Relaxed structures: I4/mcm TlInTe2(110) on P63mc CdS(10-10)

2 cells of TlInTe2(110) on 3 of CdS(10-10), with [1-1-1] along [0001]; the film is strained by +0.9% and −4.4% in the plane and +1.5% along its normal. The learned potential PET-MAD placed the film on the substrate, for up to three pairs of terminations. DFT then relaxed up to 6 Å on each side of the interface, with the rest of the substrate held and the rest of the film rigid, and the same atoms of each slab alone.

The interface (36 Cd, 16 In, 36 S, 32 Te and 16 Tl atoms), relaxed in r2SCAN+rVV10:
136
Lattice="0 6.7608 0 -12.4477 0 0 0 0 60.48" pbc="T T F"
S -10.373 4.019 7.57
S -6.224 4.019 7.57
S -2.075 4.019 7.57
Cd -10.37 6.305 8.322
Cd -6.221 6.305 8.322
Cd -2.071 6.305 8.322
Cd -8.298 3.365 8.811
Cd -4.149 3.365 8.811
Cd 0 3.365 8.811
S -12.446 0.775 8.959
S -8.297 0.775 8.959
S -4.147 0.775 8.959
S -8.298 4.176 11.276
S -4.149 4.176 11.276
S 0 4.176 11.276
Cd -8.298 6.713 11.378
Cd -4.149 6.713 11.378
Cd 0 6.713 11.378
S -10.373 0.842 12.502
S -6.224 0.842 12.502
S -2.075 0.842 12.502
Cd -10.373 3.383 12.502
Cd -6.224 3.383 12.502
Cd -2.075 3.383 12.502
Cd -10.373 0.003 14.898
Cd -6.224 0.003 14.898
Cd -2.075 0.003 14.898
S -10.373 4.223 14.898
S -6.224 4.223 14.898
S -2.075 4.223 14.898
S -8.299 0.842 16.096
S -4.149 0.842 16.096
S 0 0.842 16.096
Cd -8.299 3.383 16.096
Cd -4.149 3.383 16.096
Cd 0 3.383 16.096
Cd -8.299 0.003 18.491
Cd -4.149 0.003 18.491
Cd 0 0.003 18.491
S -8.299 4.223 18.491
S -4.149 4.223 18.491
S 0 4.223 18.491
S -10.373 0.842 19.689
S -6.224 0.842 19.689
S -2.075 0.842 19.689
Cd -10.373 3.383 19.689
Cd -6.224 3.383 19.689
Cd -2.075 3.383 19.689
Cd -10.373 0.003 22.085
Cd -6.224 0.003 22.085
Cd -2.075 0.003 22.085
S -10.373 4.223 22.085
S -6.224 4.223 22.085
S -2.075 4.223 22.085
S -8.305 0.831 23.24
Cd -4.14 3.368 23.232
S -12.446 0.809 23.302
S -4.141 0.834 23.271
Cd -12.435 3.345 23.254
Cd -8.323 3.369 23.272
S -12.374 4.2 25.647
Cd -8.404 6.72 25.635
Cd -4.07 0.04 25.712
S -8.399 4.143 25.7
S -4.128 4.22 25.66
Cd -12.377 0.023 25.752
Cd -6.244 3.041 26.22
Cd -2.016 3.148 26.458
S -6.26 0.669 26.732
Cd -10.435 3.082 26.889
S -2.019 0.766 26.963
S -10.336 0.611 27.065
Tl -1.935 5.242 29.096
Tl -8.01 1.827 29.17
Te -10.86 4.053 29.606
Te -4.535 0.351 29.739
Te -0.378 0.054 31.669
In -12.34 2.799 31.694
Te -6.538 3.442 31.834
In -2.99 1.064 31.943
In -9.148 4.431 31.862
In -6.055 6.196 31.896
Te -8.72 0.427 31.971
Te -2.517 3.822 31.991
Te -10.807 3.578 33.944
Te -4.543 0.234 34.143
Tl -10.763 0.241 34.918
Tl -7.651 1.931 34.947
Tl -4.539 3.621 34.918
Tl -1.427 5.312 34.947
Te -1.431 1.926 35.785
Te -7.655 5.307 35.785
In -2.994 1.131 37.996
Te -9.672 1.748 37.997
Te -5.633 2.1 37.996
In -12.311 2.722 37.995
In -9.218 4.511 37.996
Te -3.449 5.128 37.997
Te -11.857 5.481 37.996
In -6.087 6.102 37.995
Te -1.43 1.926 40.208
Te -7.654 5.306 40.208
Tl -7.651 1.931 41.044
Tl -1.427 5.311 41.044
Tl -10.763 0.241 41.072
Tl -4.539 3.621 41.072
Te -4.543 0.236 41.911
Te -10.767 3.616 41.911
Te -0.337 0.058 44.123
Te -8.745 0.41 44.122
In -2.975 1.032 44.121
In -12.33 2.821 44.122
Te -6.56 3.438 44.123
Te -2.521 3.791 44.122
In -9.199 4.412 44.121
In -6.106 6.201 44.122
Te -4.542 0.236 46.333
Te -10.766 3.616 46.333
Tl -10.763 0.241 47.17
Tl -7.651 1.931 47.198
Tl -4.539 3.621 47.17
Tl -1.427 5.312 47.198
Te -1.429 1.921 48.071
Te -7.653 5.302 48.071
Te -9.698 1.738 50.222
Te -5.601 2.103 50.218
Te -3.474 5.118 50.222
Te -11.825 5.484 50.218
In -2.953 1.099 50.299
In -12.349 2.742 50.298
In -9.177 4.479 50.299
In -6.125 6.122 50.298
Te -1.423 1.915 52.51
Te -7.647 5.296 52.51
Tl -10.768 0.212 52.912
Tl -4.544 3.593 52.912

The strained slab of I4/mcm TlInTe2(110) alone (16 In, 32 Te and 16 Tl atoms), relaxed in r2SCAN+rVV10:
64
Lattice="0 6.7608 0 -12.4477 0 0 0 0 38.4" pbc="T T F"
Tl -7.659 1.927 7.346
Tl -1.433 5.306 7.345
Te -4.532 0.244 7.756
Te -10.756 3.625 7.756
Te -0.36 0.064 10.032
Te -8.709 0.429 10.04
In -3.009 1.069 9.967
In -12.286 2.806 9.964
Te -6.585 3.443 10.033
Te -2.485 3.81 10.04
In -9.233 4.448 9.965
In -6.061 6.186 9.967
Te -4.536 0.251 12.194
Te -10.761 3.63 12.193
Tl -10.759 0.259 13.062
Tl -7.648 1.949 13.09
Tl -4.536 3.639 13.062
Tl -1.424 5.329 13.09
Te -1.428 1.944 13.928
Te -7.652 5.325 13.928
In -2.991 1.149 16.139
Te -9.669 1.766 16.14
Te -5.63 2.118 16.139
In -12.308 2.74 16.139
In -9.215 4.529 16.139
Te -3.446 5.146 16.14
Te -11.854 5.499 16.139
In -6.084 6.12 16.139
Te -1.427 1.944 18.351
Te -7.651 5.324 18.351
Tl -10.76 0.259 19.216
Tl -7.648 1.949 19.187
Tl -4.536 3.639 19.216
Tl -1.424 5.329 19.187
Te -4.54 0.254 20.054
Te -10.763 3.634 20.054
Te -0.334 0.075 22.266
Te -8.742 0.428 22.265
In -2.972 1.049 22.264
In -12.327 2.839 22.265
Te -6.557 3.456 22.266
Te -2.518 3.809 22.265
In -9.196 4.43 22.264
In -6.103 6.219 22.265
Te -4.539 0.254 24.477
Te -10.763 3.634 24.477
Tl -10.759 0.259 25.313
Tl -7.648 1.949 25.341
Tl -4.536 3.639 25.313
Tl -1.424 5.329 25.341
Te -1.426 1.939 26.215
Te -7.65 5.32 26.215
In -2.95 1.117 28.442
Te -9.695 1.755 28.365
Te -5.598 2.121 28.361
In -12.346 2.76 28.441
In -9.174 4.497 28.442
Te -3.471 5.136 28.365
Te -11.822 5.502 28.361
In -6.122 6.14 28.441
Te -1.42 1.933 30.653
Te -7.644 5.314 30.653
Tl -10.765 0.23 31.055
Tl -4.541 3.611 31.055
